Relaxed point defects in ZrTeWO8 (C2)

Each is one defect in a periodic cell, named by the atoms that it adds and removes. Nearby atoms may have rearranged, and its site needn't be the most stable one. Unless it was free, the lattice is the bulk crystal's, which may come from another functional.

One interstitial K atom (KO64Te8W8Zr8, charge -1), loosely relaxed in r2SCAN:
89
Lattice="-0.3057 0 10.0262 9.5709 0 4.8921 0 11.9031 0" pbc="T T T"
O 1.445 0.405 1.465
O 1.084 3.836 1.732
O 1.369 9.476 1.901
O 1.144 6.453 2.056
W 2.394 10.826 2.398
Zr 4.694 2.195 2.469
W 2.351 4.925 2.507
K 4.725 7.76 2.458
Zr 0.027 7.941 2.639
O 3.431 3.591 3.192
O 3.43 0.73 3.332
O 3.701 9.976 3.34
O 3.269 6.282 3.657
O 6.235 5.613 3.802
O 1.384 11.369 3.881
O 5.874 2.059 4.117
O 6.103 11.183 4.12
O 1.119 2.193 4.301
O 1.217 5.155 4.348
O 1.105 7.959 4.358
O 6.147 8.342 4.483
Te 2.31 0.89 4.877
Te 7.078 0.92 4.928
Te 7.271 6.886 4.911
Zr -0.082 3.64 5.02
Te 2.237 6.707 5.147
Zr 4.703 9.614 5.226
O 8.214 2.265 5.525
O 3.448 8.13 5.617
O 8.164 5.191 5.703
O 3.466 2.021 5.779
O 8.528 7.943 5.753
O 3.288 11.229 5.782
O 8.118 11.456 5.928
O 3.205 5.402 6.155
O 1.248 0.522 6.41
O 6.194 6.468 6.397
O 6.034 0.775 6.534
O 1.005 3.896 6.731
O 1.092 6.647 6.687
O 0.91 9.713 6.69
O 5.842 3.656 6.764
O 5.904 9.995 6.852
W 6.992 4.881 7.295
W 2.007 10.918 7.35
Zr 4.604 2.06 7.454
W 7.306 10.991 7.517
W 2.235 4.851 7.707
O 3.413 9.952 7.998
O 8.382 9.717 8.06
O 3.395 3.607 8.211
O 8.272 3.966 8.163
O 8.128 6.653 8.276
O 3.236 0.725 8.374
O 8.049 0.576 8.494
O 3.052 6.452 8.481
O 6.033 5.457 8.81
O 1.17 11.372 8.932
O 0.939 8.316 8.961
O 5.78 2.089 9.111
O 0.999 5.058 9.116
O 6.019 11.313 9.081
O 5.885 8.208 9.212
O 0.968 2.15 9.354
Zr 4.664 9.727 9.641
Te 7.013 6.822 9.791
Te 2.031 7.13 9.942
Te 2.151 0.851 9.963
Te 6.95 0.978 10.019
Zr -0.261 3.586 10.04
O 3.321 8.481 10.354
O 8.078 2.324 10.605
O 8.155 8.016 10.615
O 8.027 5.235 10.735
O 3.306 2.035 10.784
O 3.19 11.181 10.783
O 7.903 11.482 11.002
O 3.105 5.386 11.205
O 6.015 6.424 11.313
O 5.81 0.808 11.548
O 5.628 10 11.556
O 5.717 3.724 11.835
W 6.882 4.943 12.34
Zr 9.32 8.066 12.287
W 6.899 10.918 12.485
O 8.001 9.637 12.965
O 8.13 3.99 13.185
O 8.008 6.769 13.306
O 7.789 0.534 13.419

One interstitial K atom (KO64Te8W8Zr8, atomic moments summing to 0.9 μB), loosely relaxed in r2SCAN:
89
Lattice="-0.3057 0 10.0262 9.5709 0 4.8921 0 11.9031 0" pbc="T T T"
O 1.461 0.512 1.48
O 1.328 6.745 1.602
O 1.111 4.002 1.73
O 1.265 9.615 1.903
W 2.355 10.899 2.408
Zr -0.039 8.037 2.54
W 2.396 4.93 2.571
O 3.532 3.684 3.07
O 3.649 9.996 3.321
O 3.438 0.788 3.353
O 3.255 6.375 3.612
O 6.135 5.473 3.742
O 1.364 11.448 3.903
O 5.928 2.04 4.124
O 6.091 11.184 4.121
O 1.233 5.218 4.181
O 1.096 7.974 4.229
O 1.17 2.29 4.326
O 6.046 8.399 4.501
Te 2.308 0.939 4.901
Te 7.108 0.879 4.942
Zr 9.545 3.607 4.891
Te 7.193 6.929 4.919
Te 2.23 6.816 5.111
Zr 4.661 9.688 5.197
O 8.267 2.21 5.541
O 3.394 8.2 5.635
O 3.485 2.058 5.787
O 8.201 5.13 5.775
O 8.436 8.059 5.752
O 3.269 11.262 5.815
O 8.107 11.403 5.951
O 3.216 5.453 6.094
O 1.229 0.541 6.423
O 6.039 0.736 6.536
O 6.155 6.428 6.46
O 1.123 6.68 6.646
O 5.858 3.611 6.751
O 0.981 3.969 6.76
O 0.919 9.68 6.847
O 5.864 9.966 6.851
W 6.99 4.864 7.266
W 1.999 10.957 7.391
Zr 4.645 2.035 7.455
W 7.257 10.933 7.525
W 2.284 4.873 7.612
O 3.412 3.631 8.142
O 8.347 9.672 8.092
O 3.392 9.985 8.081
O 8.281 3.95 8.204
O 8.166 6.688 8.248
O 3.223 0.761 8.371
O 8.033 0.52 8.484
O 3.119 6.437 8.507
O 6.083 5.423 8.838
O 1.15 11.434 8.964
O 5.791 2.025 9.129
O 5.994 11.227 9.107
O 1.118 5.201 9.207
O 0.837 7.951 9.161
O 5.868 8.174 9.302
O 1.017 2.259 9.385
Zr 4.583 9.639 9.72
Te 7.057 6.773 9.797
Zr 9.381 3.635 9.901
Te 2.162 0.906 9.966
Te 6.964 0.901 10.011
Te 2.064 6.859 10.003
O 3.176 8.32 10.422
O 8.118 2.233 10.602
O 8.196 7.964 10.648
O 8.064 5.211 10.696
O 3.362 2.049 10.783
O 3.166 11.182 10.787
O 7.902 11.404 11.01
O 3.076 5.568 11.111
O 6.027 6.354 11.298
O 5.836 0.746 11.558
O 5.606 9.978 11.59
O 5.788 3.629 11.785
Zr 4.516 2.122 12.45
W 6.868 4.931 12.371
Zr 9.282 8.003 12.36
K 4.495 7.763 12.467
W 6.909 10.866 12.505
O 7.986 9.574 13.022
O 8.182 3.977 13.192
O 7.965 6.682 13.195
O 7.811 0.474 13.431

One interstitial K atom (KO128Te16W16Zr16, charge +1), loosely relaxed in r2SCAN:
177
Lattice="9.4181 0 9.9052 10.0295 0 -10.1472 9.7238 11.9031 -0.121" pbc="T T T"
O 16.316 6.457 -8.762
O 11.435 0.53 -8.715
W 12.455 4.908 -7.552
W 17.382 10.921 -7.613
O 18.471 9.643 -7.09
O 13.569 3.65 -7.03
O 18.279 6.725 -6.854
O 13.423 0.76 -6.795
O 8.474 0.53 -6.566
O 13.308 6.452 -6.644
O 21.082 11.425 -6.352
O 16.213 5.488 -6.286
O 11.296 5.225 -5.96
O 16.175 11.218 -6.015
O 11.2 2.254 -5.777
O 16.064 8.239 -5.831
Te 17.196 6.859 -5.271
Te 12.338 0.886 -5.208
Zr 14.747 9.606 -5.197
Zr 9.894 3.627 -5.135
Te 12.292 6.862 -5.112
Te 7.424 0.915 -5.035
O 13.424 8.245 -4.558
O 8.559 2.286 -4.47
O 23.058 11.173 -4.482
O 13.528 2.025 -4.366
O 18.179 5.24 -4.417
O 18.393 7.986 -4.417
O 8.509 5.215 -4.304
O 13.261 5.496 -4.092
O 18.124 11.452 -4.148
O 11.319 0.493 -3.671
O 16.164 6.471 -3.742
O 16.038 0.775 -3.607
O 20.912 6.735 -3.645
O 6.319 0.776 -3.469
O 11.188 6.729 -3.542
O 15.859 9.987 -3.46
O 11.003 4.022 -3.4
O 15.898 3.683 -3.334
O 11.031 9.641 -3.279
O 20.812 9.614 -3.343
O 6.216 3.666 -3.183
W 17.002 4.947 -2.803
W 21.908 10.896 -2.84
Zr 14.662 2.081 -2.688
W 7.349 4.92 -2.691
Zr 19.515 8.029 -2.735
W 12.142 10.904 -2.747
Zr 4.939 2.071 -2.568
W 12.324 4.948 -2.572
Zr 9.811 8.029 -2.641
W 17.185 10.904 -2.629
O 18.296 9.641 -2.096
O 13.428 3.683 -2.04
O 18.323 4.021 -1.975
O 23.23 9.995 -1.964
O 13.468 9.986 -1.916
O 13.286 0.775 -1.768
O 8.646 4.017 -1.832
O 18.137 6.728 -1.834
O 18.007 0.493 -1.706
O 3.561 0.776 -1.665
O 22.833 6.362 -1.655
O 8.414 6.734 -1.73
O 8.301 0.533 -1.581
O 13.162 6.472 -1.634
O 16.064 5.496 -1.283
O 20.949 11.444 -1.325
O 6.349 5.548 -1.209
O 11.203 11.452 -1.227
O 20.816 5.214 -1.071
O 25.714 11.174 -1.136
O 15.797 2.026 -1.009
O 11.147 5.241 -0.959
O 10.933 7.988 -0.958
O 20.656 7.965 -1.049
O 16.007 11.208 -1.027
O 6.07 2.058 -0.883
O 11.051 2.29 -0.765
O 15.902 8.245 -0.818
O 25.688 8.31 -0.781
Te 17.034 6.862 -0.264
Te 12.183 0.919 -0.198
Te 16.987 0.887 -0.169
Zr 19.432 3.626 -0.241
Te 21.811 6.832 -0.161
Zr 14.58 9.607 -0.179
Te 2.456 0.915 -0.099
Te 7.271 0.924 -0.053
Zr 9.748 3.644 -0.084
Te 7.353 6.852 -0.121
Te 12.131 6.861 -0.105
Zr 24.299 9.668 -0.128
O 22.992 8.212 0.329
O 18.125 2.254 0.403
O 8.407 2.291 0.528
O 13.262 8.239 0.457
O 18.029 5.225 0.584
O 18.235 7.987 0.586
O 13.152 11.218 0.639
O 22.903 11.218 0.579
O 13.377 2.045 0.652
O 8.303 5.241 0.724
O 8.56 7.978 0.698
O 27.691 11.426 0.733
O 3.641 2.047 0.761
O 22.8 5.475 0.83
O 17.982 11.458 0.837
O 13.113 5.488 0.91
O 11.149 0.526 1.332
O 16.018 6.452 1.268
O 15.903 0.761 1.418
O 20.721 6.703 1.394
O 6.18 0.78 1.525
O 20.555 4.001 1.501
O 11.046 6.726 1.478
O 15.716 9.993 1.547
O 25.427 9.989 1.545
O 10.852 4.022 1.635
O 20.61 9.648 1.616
O 15.756 3.65 1.655
O 10.854 9.643 1.714
O 6 3.678 1.802
W 16.87 4.908 2.177
W 11.944 10.92 2.237
W 21.695 10.92 2.175
Zr 14.519 2.056 2.33
W 7.1 4.944 2.334
Zr 19.372 8.055 2.264
Zr 4.777 2.056 2.441
W 12.197 4.944 2.436
Zr 9.648 8.017 2.386
W 17.051 10.921 2.354
O 18.135 9.648 2.914
O 13.296 3.678 2.969
O 18.189 4.001 3.028
O 13.317 9.988 2.984
O 23.029 9.992 2.982
O 8.444 4.021 3.135
O 18.022 6.704 3.135
O 13.116 0.78 3.246
O 8.148 0.527 3.441
O 13.01 6.457 3.386
O 15.943 5.475 3.7
O 20.762 11.457 3.692
O 20.509 7.986 3.943
O 15.656 2.046 4.01
O 10.992 5.241 4.047
O 15.842 11.218 3.95
O 5.919 2.045 4.119
O 10.736 7.977 4.073
O 10.889 2.291 4.244
O 15.752 8.213 4.2
Te 16.933 6.832 4.69
Zr 14.444 9.668 4.657
Te 12.024 0.923 4.825
Zr 9.548 3.643 4.855
Te 11.943 6.851 4.892
Te 7.112 0.919 4.97
O 13.055 8.31 5.309
O 8.244 2.29 5.537
O 18.089 7.965 5.578
O 22.736 11.207 5.556
O 13.226 2.056 5.653
O 17.794 11.444 5.856
O 12.947 5.547 5.98
O 15.911 6.365 6.186
O 10.996 0.532 6.353
O 15.514 9.995 6.494
O 10.65 4.016 6.603
K 14.354 7.754 7.338
W 16.835 10.896 7.37
W 11.947 4.918 7.463
O 17.931 9.614 7.873
O 13.079 3.664 7.953
O 10.737 2.284 9.241
